Relaxed structures from a DFT study of a Si dangling bond (backed by three O) near the interface of SiO2 on Si(001) (model 2)

They can include metastable forms and reference structures, such as a clean host or a free molecule. Learned potentials proposed many of the starting structures, and made any amorphous part.

A reaction's end (ClH6O84Si167, net moment 1 μB), relaxed in r2SCAN:
258
Lattice="12.1738 0 0 0 12.1738 0 0.0833 -0.0539 29.9199" pbc="T T T"
H 12.127 8.192 0.076
Si 9.059 6.95 0.206
Si 7.011 10.746 0.578
Si 4.105 5.247 0.67
O 7.844 7.93 0.675
Si 0.93 0.42 0.833
O 8.609 5.57 0.924
H 3.513 1.235 1.145
Si 10.06 3.011 1.141
O 3.868 6.802 1.051
Si 11.157 7.758 1.094
O 2.037 11.426 1.143
Si 4.898 1.766 1.233
Si 0.021 4.093 1.243
Si 10.902 11.655 1.275
O 2.986 9.105 1.88
Si 7.313 8.837 1.955
Si 6.138 0.064 2.23
Si 8.729 4.604 2.244
Si 1.132 2.336 2.319
Si 4.733 3.766 2.378
Si 3.539 7.653 2.406
Si 9.919 1.149 2.514
Si 12.051 6.074 2.467
Si 10.987 9.658 2.468
Si 2.509 10.566 2.452
Si 6.734 4.28 3.538
Si 5.582 8.001 3.507
Si 7.921 0.666 3.65
Si 9.029 9.191 3.625
Si 4.344 11.501 3.619
Si 2.957 3.011 3.689
Si 1.795 6.681 3.699
Si 10.271 5.469 3.826
Si 0.633 10.224 3.825
Si 11.648 1.815 3.895
Si 6.124 6.13 4.896
Si 3.674 1.168 4.979
Si 7.305 2.487 4.993
Si 9.637 7.357 5.047
Si 4.935 9.717 5.013
Si 8.487 10.995 5.02
Si 2.388 4.846 5.05
Si 0.05 12.104 5.134
Si 10.968 3.664 5.161
Si 1.222 8.433 5.163
Si 5.485 1.835 6.348
Si 4.287 5.484 6.305
Si 1.894 0.566 6.418
Si 9.108 3.04 6.425
Si 7.852 6.708 6.399
Si 11.501 7.892 6.428
Si 3.102 9.098 6.397
Si 6.7 10.361 6.401
Si 10.332 11.541 6.4
Si 0.614 4.278 6.483
Si 6.097 0.016 7.73
Si 4.878 3.664 7.71
Si 3.679 7.277 7.737
Si 9.738 1.197 7.753
Si 1.247 2.403 7.763
Si 8.495 4.88 7.758
Si 12.14 6.096 7.811
Si 7.277 8.534 7.76
Si 10.936 9.731 7.774
Si 2.486 10.922 7.768
Si 7.922 0.586 9.1
Si 11.582 1.784 9.107
Si 3.065 3.041 9.104
Si 6.684 4.254 9.117
Si 10.313 5.468 9.142
Si 1.833 6.721 9.107
Si 5.464 7.922 9.121
Si 9.106 9.12 9.114
Si 0.621 10.337 9.1
Si 4.296 11.575 9.109
Si 10.939 3.607 10.447
Si 2.441 4.88 10.437
Si 3.671 1.206 10.476
Si 7.291 2.393 10.45
Si 6.096 6.106 10.464
Si 9.723 7.32 10.48
Si 1.225 8.541 10.488
Si 4.875 9.762 10.477
Si 8.527 10.946 10.476
Si 12.195 12.137 10.492
Si 1.861 0.568 11.85
Si 5.488 1.793 11.847
Si 9.116 2.966 11.799
Si 0.597 4.265 11.76
Si 4.269 5.487 11.797
Si 7.907 6.732 11.839
Si 11.546 7.944 11.832
Si 3.045 9.192 11.841
Si 6.7 10.37 11.829
Si 10.365 11.502 11.849
Si 1.25 2.454 13.091
Si 4.912 3.662 13.148
Si 8.496 4.828 13.079
Si 12.124 6.081 13.11
Si 3.678 7.341 13.113
Si 9.714 1.134 13.183
Si 7.35 8.601 13.207
Si 6.038 12.13 13.245
Si 10.982 9.722 13.302
Si 2.43 10.945 13.322
Si 11.611 1.797 14.399
Si 3.077 3.053 14.447
Si 10.272 5.437 14.438
Si 1.794 6.76 14.364
Si 6.739 4.264 14.518
Si 5.506 7.95 14.479
Si 7.879 0.518 14.575
Si 9.142 9.162 14.684
Si 0.604 10.342 14.741
Si 4.264 11.505 14.719
Si 2.562 4.996 15.643
Si 10.985 3.6 15.719
Si 7.411 2.437 15.838
Si 6.347 6.204 15.797
Si 3.653 1.302 15.9
Si 9.4 7.112 15.858
Si 12.172 0.151 15.962
Si 1.141 8.354 15.979
Si 4.833 9.556 16.072
Si 8.497 10.982 16.128
O 7.863 6.656 16.415
Si 0.635 4.471 16.874
Si 4.22 6.042 17.012
Si 5.54 1.994 17.138
Si 9.377 2.633 17.149
Si 11.474 7.26 17.135
Si 10.131 0.292 17.182
Si 1.808 0.904 17.31
Si 3.196 8.223 17.289
O 12.14 5.824 17.542
Si 6.729 9.92 17.467
O 5.323 3.347 18.016
O 5.877 0.829 18.205
H 2.21 11.948 18.189
Si 1.466 3.002 18.446
O 9.193 3.459 18.588
O 11.304 7.949 18.589
Si 4.27 4.394 18.661
O 2.992 8.524 18.899
Si 6.009 11.568 18.911
O 2.898 3.587 18.99
O 10.024 10.163 19.067
Si 10.616 11.651 19.294
Si 7.227 8.416 19.351
O 6.247 7.11 19.505
O 8.794 7.931 19.477
Si 10.244 8.652 19.558
O 0.438 3.012 19.699
O 4.619 11.284 19.692
O 12.169 11.665 19.802
O 7.235 11.67 19.974
O 4.886 4.901 20.066
Si 8.931 3.255 20.18
O 7.93 1.991 20.323
O 9.762 0.122 20.517
Si 2.926 8.302 20.508
H 6.931 9.247 20.541
Si 5.367 6.329 20.644
O 2.405 -0.014 20.829
Si 8.212 0.476 20.763
O 10.322 2.913 20.92
O 1.418 7.914 20.949
O 8.227 4.489 20.961
O 4.04 7.21 20.978
O 10.963 8.722 20.993
Si 3.716 11.212 21.024
Si 11.916 2.796 21.131
Si 0.815 12.11 21.146
O 3.259 9.688 21.252
O 0.263 1.362 21.656
Si 12.175 7.945 21.74
O 11.666 6.417 21.826
O 6.283 5.952 21.935
O 0.148 3.894 22.228
Si 7.331 4.758 22.305
O 0.612 11.039 22.314
O 4.602 11.642 22.295
Cl 7.857 0.202 22.712
O 6.618 3.369 22.768
Si 11.988 5.298 22.934
H 10.592 1.397 23.212
O 0.106 8.677 23.19
O 8.234 5.22 23.573
Si 12.201 10.252 23.584
O 1.109 5.808 23.732
Si 4.621 -0.013 23.823
O 4.962 1.556 23.767
O 10.69 10.786 23.845
O 10.794 5.244 24
Si 6.087 2.642 24.124
O 3.155 11.897 24.455
Si 9.399 4.774 24.614
O 5.72 11.423 24.741
O 9.498 3.162 24.758
O 0.956 10.52 24.89
O 8.211 10.541 24.913
O 7.249 1.923 25.005
O 5.397 3.77 25.033
O 5.558 6.368 24.979
O 6.246 8.886 24.989
O 3.175 5.261 25.052
Si 9.709 11.089 25.101
Si 1.59 5.418 25.21
O 9.575 0.521 25.352
Si 6.707 10.366 25.437
Si 8.786 1.931 25.524
Si 4.686 5.113 25.509
Si 2.379 10.979 25.525
O 0.922 3.983 25.617
Si 6.005 7.601 25.917
O 3.282 9.698 25.933
O 9.187 5.473 26.064
O 1.209 6.625 26.225
O 10.354 10.183 26.269
O 2.886 2.476 26.517
O 7.356 7.251 26.73
O 0.429 1.553 26.837
Si 1.35 2.912 26.765
O 2.141 11.767 26.914
O 4.833 7.899 26.992
O 8.795 2.287 27.095
O 4.702 5.142 27.127
O 6.647 10.483 27.067
H 3.593 2.617 27.156
Si 8.26 6.028 27.27
Si 3.703 8.989 27.337
Si 1.064 7.42 27.629
O 12.003 8.5 27.56
Si 11.132 9.878 27.632
Si 0.894 0.241 27.703
O 7.288 4.813 27.747
O 12.015 11.209 27.927
O 2.403 8.273 27.973
O 5.433 2.9 28.076
Si 5.758 4.496 28.149
O 1.144 3.687 28.153
O 5.494 0.28 28.301
O 4.375 10.05 28.377
Si 5.799 10.85 28.422
O 9.262 0.156 28.524
O 9.135 6.592 28.519
Si 8.871 1.729 28.588
O 0.897 6.262 28.767
O 9.987 9.791 28.801
Si 5.854 1.671 29.06
O 1.273 0.776 29.189
O 7.444 1.823 29.339
Si 1.302 4.771 29.317
O 9.879 2.639 29.457
O 5.486 5.109 29.612
Si 9.371 11.101 29.615
O 2.874 4.713 29.769

A reaction's end (ClH6O84Si167, net moment 1 μB), relaxed in HSE06:
258
Lattice="12.1738 0 0 0 12.1738 0 0.0833 -0.0539 29.9199" pbc="T T T"
H 12.105 8.159 0.077
Si 9.05 6.944 0.237
Si 7.025 10.749 0.568
Si 4.106 5.254 0.69
O 7.841 7.933 0.691
Si 0.938 0.406 0.842
O 8.592 5.578 0.969
Si 10.047 3.007 1.116
O 3.892 6.804 1.089
Si 11.148 7.747 1.115
H 3.529 1.232 1.191
Si 0.008 4.093 1.243
O 2.049 11.429 1.177
Si 4.916 1.762 1.266
Si 10.914 11.639 1.286
O 2.989 9.101 1.912
Si 7.313 8.845 1.964
Si 6.155 0.053 2.241
Si 1.13 2.337 2.312
Si 8.733 4.59 2.264
Si 4.741 3.767 2.394
Si 3.546 7.654 2.436
Si 9.924 1.147 2.504
Si 12.046 6.065 2.485
Si 10.995 9.65 2.486
Si 2.517 10.563 2.478
Si 5.591 8.007 3.527
Si 6.739 4.273 3.559
Si 9.032 9.19 3.636
Si 4.358 11.496 3.632
Si 7.934 0.661 3.657
Si 2.955 3.007 3.69
Si 1.794 6.676 3.713
Si 10.273 5.458 3.844
Si 0.637 10.219 3.843
Si 11.649 1.813 3.888
Si 6.132 6.13 4.909
Si 3.679 1.166 4.982
Si 7.31 2.478 5.005
Si 4.942 9.717 5.033
Si 8.494 10.994 5.031
Si 2.391 4.839 5.058
Si 9.638 7.353 5.056
Si 0.049 12.105 5.136
Si 10.975 3.655 5.17
Si 1.224 8.427 5.178
Si 4.292 5.48 6.31
Si 1.896 0.564 6.419
Si 5.487 1.83 6.355
Si 9.114 3.034 6.432
Si 7.857 6.706 6.413
Si 11.502 7.888 6.437
Si 3.105 9.093 6.409
Si 6.707 10.361 6.414
Si 10.338 11.539 6.409
Si 0.619 4.272 6.492
Si 6.097 0.014 7.74
Si 4.883 3.662 7.715
Si 3.682 7.27 7.745
Si 9.741 1.194 7.761
Si 1.254 2.398 7.768
Si 8.504 4.874 7.765
Si 12.144 6.091 7.818
Si 7.281 8.532 7.772
Si 10.94 9.728 7.782
Si 2.485 10.921 7.772
Si 7.923 0.585 9.105
Si 11.587 1.779 9.109
Si 3.07 3.039 9.109
Si 6.691 4.25 9.119
Si 1.835 6.715 9.116
Si 5.466 7.917 9.128
Si 9.111 9.121 9.122
Si 0.624 10.333 9.108
Si 4.293 11.574 9.115
Si 10.321 5.464 9.15
Si 10.948 3.601 10.45
Si 2.444 4.874 10.446
Si 3.67 1.207 10.482
Si 7.291 2.39 10.455
Si 6.104 6.099 10.465
Si 9.729 7.318 10.483
Si 1.228 8.536 10.496
Si 4.871 9.759 10.479
Si 8.53 10.949 10.481
Si 12.197 12.136 10.496
Si 9.123 2.961 11.793
Si 0.603 4.251 11.772
Si 4.279 5.48 11.796
Si 7.913 6.73 11.839
Si 11.548 7.941 11.84
Si 3.046 9.189 11.849
Si 6.696 10.373 11.824
Si 1.858 0.57 11.855
Si 5.488 1.793 11.853
Si 10.368 11.505 11.854
Si 1.249 2.443 13.119
Si 8.504 4.82 13.07
Si 12.124 6.07 13.11
Si 3.694 7.334 13.11
Si 9.72 1.14 13.185
Si 4.908 3.659 13.157
Si 7.353 8.606 13.193
Si 6.035 12.128 13.245
Si 10.987 9.725 13.304
Si 2.427 10.95 13.321
Si 1.809 6.738 14.342
Si 11.601 1.796 14.431
Si 10.273 5.418 14.44
Si 3.083 3.04 14.471
Si 6.748 4.26 14.506
Si 5.52 7.96 14.476
Si 7.88 0.524 14.562
Si 9.137 9.168 14.672
Si 0.605 10.353 14.744
Si 4.258 11.508 14.718
Si 2.543 4.984 15.656
Si 7.404 2.433 15.829
Si 10.972 3.596 15.76
Si 6.362 6.206 15.773
Si 9.404 7.113 15.828
Si 3.66 1.287 15.932
Si 1.171 8.347 15.928
Si 12.156 0.15 15.996
Si 4.839 9.569 16.065
Si 8.502 10.996 16.11
O 7.872 6.66 16.401
Si 0.612 4.494 16.921
Si 4.231 6.038 16.977
Si 11.496 7.295 17.067
Si 10.11 0.269 17.226
Si 5.561 1.978 17.163
Si 9.352 2.593 17.164
Si 1.792 0.935 17.324
Si 3.21 8.216 17.258
Si 6.733 9.992 17.46
O 12.115 5.863 17.553
O 5.319 3.337 18.02
O 5.988 0.839 18.23
H 2.165 11.99 18.224
O 11.363 8.127 18.445
Si 1.468 3.03 18.491
O 9.121 3.354 18.622
Si 4.286 4.412 18.645
O 3.001 8.498 18.867
O 2.908 3.627 18.988
Si 6.02 11.599 18.995
Si 7.327 8.371 19.189
O 9.916 10.161 19.16
O 8.872 7.826 19.304
Si 10.501 11.651 19.39
O 6.298 7.149 19.509
Si 10.274 8.638 19.495
O 4.549 11.352 19.632
O 0.51 2.979 19.795
O 12.07 11.683 19.841
O 4.911 4.948 20.032
Si 8.91 3.19 20.225
O 7.094 11.676 20.204
O 7.904 1.96 20.491
Si 2.951 8.306 20.478
O 9.659 0.065 20.64
Si 5.406 6.357 20.635
O 2.337 -0.001 20.796
O 10.333 2.873 20.91
O 1.463 7.876 20.933
O 11.003 8.609 20.917
Si 8.127 0.445 21.007
O 8.259 4.475 20.97
O 4.094 7.254 20.962
H 7.357 9.265 20.959
Si 3.664 11.249 20.976
Si 11.911 2.762 21.186
O 3.25 9.713 21.191
Si 0.759 12.098 21.162
O 0.195 1.319 21.738
Si 12.212 7.884 21.705
O 11.733 6.352 21.816
O 6.312 5.956 21.916
O 4.548 11.693 22.243
O 0.102 3.837 22.314
Si 7.352 4.763 22.296
Cl 7.767 9.15 22.255
O 0.625 10.988 22.297
H 7.923 0.322 22.45
O 6.598 3.392 22.738
Si 12.004 5.274 22.971
O 0.113 8.63 23.148
O 8.247 5.2 23.577
Si 12.216 10.197 23.559
O 4.981 1.556 23.749
O 1.143 5.763 23.748
Si 4.61 -0.009 23.781
O 10.71 10.73 23.823
O 10.803 5.306 24.033
Si 6.117 2.634 24.087
O 3.16 11.898 24.445
Si 9.415 4.794 24.628
O 5.724 11.395 24.642
O 7.338 1.865 24.839
O 9.552 3.185 24.766
O 0.982 10.468 24.855
O 8.213 10.648 24.884
O 3.227 5.217 25.043
O 5.596 6.362 24.985
O 6.309 8.887 25.038
O 5.477 3.746 25.055
Si 9.739 11.102 25.061
O 9.678 0.548 25.228
Si 1.644 5.394 25.221
Si 6.719 10.399 25.407
Si 8.838 1.916 25.457
Si 4.74 5.092 25.505
Si 2.385 10.964 25.501
O 0.971 3.972 25.651
Si 6.025 7.595 25.935
O 3.302 9.701 25.923
O 9.172 5.472 26.081
O 1.267 6.613 26.221
O 10.343 10.206 26.258
O 2.902 2.434 26.575
Si 1.375 2.9 26.802
O 7.347 7.229 26.785
O 0.441 1.554 26.866
O 2.126 11.75 26.884
O 8.765 2.206 27.041
O 4.825 7.886 26.975
O 6.636 10.565 27.033
O 4.739 5.131 27.12
H 3.617 2.62 27.189
Si 8.262 6.011 27.305
Si 3.711 8.986 27.324
O 12.008 8.495 27.527
Si 1.076 7.421 27.612
Si 11.134 9.874 27.61
Si 0.902 0.224 27.703
O 7.303 4.788 27.788
O 12.019 11.197 27.915
O 2.404 8.287 27.961
O 5.417 2.901 28.112
O 1.167 3.683 28.183
Si 5.766 4.489 28.169
O 5.438 0.282 28.333
O 4.398 10.03 28.366
Si 5.798 10.864 28.408
O 9.295 0.151 28.535
Si 8.863 1.709 28.558
O 9.138 6.569 28.553
O 0.899 6.268 28.752
O 10.001 9.785 28.789
Si 5.84 1.662 29.078
O 1.287 0.733 29.195
O 7.437 1.78 29.304
Si 1.3 4.787 29.328
O 9.84 2.652 29.431
O 5.473 5.115 29.619
Si 9.393 11.09 29.614
O 2.859 4.743 29.81

A reaction's end (ClH6O84Si167, net moment 1 μB), relaxed in HSE06:
258
Lattice="12.1738 0 0 0 12.1738 0 0.0833 -0.0539 29.9199" pbc="T T T"
H 12.098 8.155 0.093
Si 9.037 6.927 0.237
Si 7.014 10.733 0.593
Si 4.099 5.239 0.696
O 7.827 7.91 0.706
Si 0.929 0.404 0.861
O 8.593 5.554 0.965
O 3.886 6.79 1.093
Si 11.134 7.736 1.122
H 3.521 1.218 1.193
Si 10.049 2.998 1.162
O 2.037 11.42 1.182
Si 4.908 1.748 1.264
Si 0.006 4.083 1.268
Si 10.904 11.636 1.303
O 2.983 9.091 1.913
Si 7.306 8.827 1.978
Si 6.145 0.045 2.253
Si 1.125 2.326 2.335
Si 8.726 4.587 2.277
Si 4.736 3.752 2.397
Si 3.538 7.644 2.438
Si 9.919 1.134 2.535
Si 12.039 6.061 2.495
Si 10.983 9.64 2.493
Si 2.508 10.552 2.482
Si 5.58 7.996 3.534
Si 6.73 4.265 3.564
Si 9.024 9.179 3.646
Si 4.347 11.488 3.639
Si 7.923 0.652 3.671
Si 2.954 2.997 3.701
Si 1.788 6.669 3.719
Si 0.629 10.208 3.847
Si 11.646 1.804 3.911
Si 10.265 5.455 3.854
Si 6.121 6.12 4.914
Si 3.673 1.155 4.99
Si 7.301 2.471 5.013
Si 4.933 9.708 5.036
Si 8.485 10.983 5.039
Si 2.384 4.831 5.062
Si 9.63 7.346 5.066
Si 0.045 12.091 5.147
Si 10.965 3.649 5.18
Si 1.217 8.418 5.184
Si 4.283 5.472 6.316
Si 1.89 0.553 6.427
Si 5.479 1.821 6.362
Si 9.104 3.026 6.44
Si 7.847 6.696 6.416
Si 11.495 7.879 6.442
Si 3.097 9.086 6.412
Si 6.698 10.351 6.419
Si 10.33 11.528 6.414
Si 0.612 4.265 6.497
Si 6.091 0.004 7.743
Si 4.874 3.652 7.719
Si 3.674 7.264 7.746
Si 9.734 1.184 7.764
Si 1.244 2.389 7.771
Si 8.491 4.867 7.769
Si 12.135 6.083 7.822
Si 7.271 8.522 7.774
Si 10.932 9.719 7.785
Si 2.479 10.911 7.777
Si 7.917 0.574 9.107
Si 11.579 1.771 9.112
Si 3.061 3.028 9.11
Si 6.679 4.242 9.123
Si 10.309 5.455 9.15
Si 1.827 6.71 9.114
Si 5.457 7.909 9.129
Si 9.101 9.109 9.122
Si 0.616 10.325 9.108
Si 4.289 11.563 9.117
Si 10.934 3.593 10.449
Si 2.436 4.868 10.439
Si 3.664 1.195 10.48
Si 7.284 2.38 10.454
Si 6.091 6.093 10.467
Si 9.718 7.308 10.483
Si 1.219 8.529 10.494
Si 4.866 9.749 10.48
Si 8.521 10.936 10.48
Si 12.189 12.125 10.496
Si 5.482 1.781 11.849
Si 9.111 2.951 11.796
Si 0.591 4.254 11.758
Si 4.263 5.475 11.796
Si 7.901 6.722 11.839
Si 11.539 7.934 11.835
Si 3.038 9.179 11.845
Si 6.691 10.361 11.827
Si 1.854 0.555 11.851
Si 10.359 11.491 11.851
Si 1.242 2.443 13.087
Si 4.905 3.651 13.144
Si 8.492 4.814 13.069
Si 12.116 6.067 13.106
Si 3.671 7.326 13.113
Si 9.706 1.122 13.181
Si 7.343 8.593 13.198
Si 6.028 12.118 13.243
Si 10.976 9.713 13.301
Si 2.423 10.934 13.32
Si 11.603 1.787 14.392
Si 3.069 3.041 14.438
Si 10.266 5.418 14.43
Si 1.786 6.743 14.357
Si 6.737 4.253 14.504
Si 5.501 7.943 14.47
Si 7.87 0.506 14.57
Si 9.129 9.156 14.674
Si 0.599 10.332 14.737
Si 4.255 11.493 14.716
Si 2.548 4.979 15.638
Si 10.976 3.584 15.717
Si 7.401 2.427 15.826
Si 6.346 6.196 15.776
Si 9.392 7.101 15.833
Si 3.642 1.293 15.892
Si 12.168 0.145 15.951
Si 1.135 8.34 15.966
Si 4.828 9.545 16.063
Si 8.483 10.971 16.122
O 7.859 6.647 16.393
Si 0.619 4.46 16.878
Si 4.217 6.034 16.981
Si 5.528 1.994 17.124
Si 9.365 2.611 17.138
Si 11.461 7.253 17.11
Si 10.125 0.275 17.162
Si 1.795 0.916 17.303
Si 3.191 8.207 17.268
O 12.117 5.817 17.519
Si 6.712 9.927 17.47
O 5.31 3.348 17.995
O 5.876 0.83 18.185
H 2.19 11.965 18.189
Si 1.46 3.006 18.46
O 9.178 3.419 18.583
Si 4.267 4.402 18.641
O 11.288 7.944 18.558
O 2.991 8.49 18.88
Si 5.986 11.581 18.912
O 2.895 3.602 18.971
O 10.054 10.159 19.067
Si 7.228 8.429 19.35
Si 10.615 11.655 19.281
O 6.253 7.123 19.507
O 8.792 7.947 19.47
Si 10.251 8.645 19.547
O 0.478 2.981 19.748
O 4.593 11.332 19.694
O 12.16 11.706 19.803
O 4.882 4.92 20.04
O 7.207 11.675 19.975
Si 8.927 3.238 20.178
O 7.917 1.987 20.348
O 9.74 0.121 20.485
Si 2.93 8.295 20.491
H 6.938 9.264 20.536
Si 5.373 6.335 20.636
Si 8.198 0.467 20.762
O 2.381 0.004 20.854
O 10.322 2.897 20.905
O 1.43 7.897 20.942
O 8.236 4.476 20.961
O 4.054 7.223 20.977
O 10.975 8.685 20.977
Si 3.692 11.227 21.025
Si 11.907 2.782 21.156
O 3.245 9.696 21.209
Si 0.79 12.12 21.164
O 0.208 1.346 21.713
Si 12.19 7.927 21.733
O 11.69 6.4 21.838
O 6.289 5.939 21.92
H 3.151 3.403 22.22
O 0.105 3.878 22.263
Si 7.336 4.748 22.299
O 0.591 11.021 22.301
O 4.574 11.626 22.306
Cl 7.881 0.163 22.708
O 6.617 3.366 22.766
Si 11.981 5.291 22.959
O 0.117 8.664 23.178
O 8.236 5.202 23.572
Si 12.206 10.235 23.578
Si 4.63 -0.033 23.831
O 4.995 1.529 23.772
O 1.109 5.775 23.758
O 10.696 10.754 23.855
O 10.785 5.277 24.023
Si 6.1 2.635 24.122
O 3.174 11.899 24.486
Si 9.397 4.773 24.625
O 5.73 11.386 24.73
O 9.528 3.163 24.757
O 0.974 10.511 24.87
O 8.222 10.546 24.949
O 7.278 1.939 24.998
O 5.388 3.755 25.023
O 5.55 6.356 24.983
O 6.279 8.863 25.015
O 3.17 5.246 25.082
Si 9.724 11.088 25.106
Si 1.586 5.401 25.238
O 9.605 0.526 25.306
Si 8.816 1.929 25.514
Si 4.686 5.097 25.513
Si 6.716 10.351 25.454
Si 2.378 10.975 25.533
O 0.92 3.972 25.659
Si 6 7.58 25.932
O 3.273 9.696 25.954
O 9.159 5.452 26.079
O 1.197 6.613 26.242
O 10.372 10.205 26.287
O 2.872 2.451 26.556
Si 1.344 2.901 26.806
O 7.331 7.21 26.765
O 0.418 1.549 26.885
O 2.119 11.759 26.917
O 4.818 7.886 26.987
O 8.828 2.253 27.092
O 4.718 5.122 27.128
O 6.633 10.483 27.08
H 3.583 2.603 27.183
Si 8.244 5.995 27.299
Si 3.696 8.975 27.347
Si 1.056 7.411 27.643
O 12 8.496 27.577
Si 0.891 0.229 27.733
Si 11.133 9.876 27.652
O 7.283 4.775 27.78
O 2.398 8.258 27.98
O 12.018 11.197 27.966
O 5.4 2.882 28.107
O 1.15 3.68 28.19
Si 5.748 4.472 28.167
O 5.465 0.258 28.334
O 4.378 10.019 28.395
Si 5.79 10.833 28.44
O 9.271 0.15 28.558
Si 8.87 1.717 28.594
O 9.112 6.561 28.551
O 0.886 6.256 28.781
O 9.985 9.786 28.814
Si 5.839 1.649 29.076
O 1.279 0.751 29.219
O 7.431 1.802 29.314
Si 1.289 4.772 29.347
O 9.851 2.636 29.482
O 5.463 5.094 29.621
Si 9.375 11.09 29.637
O 2.85 4.725 29.821
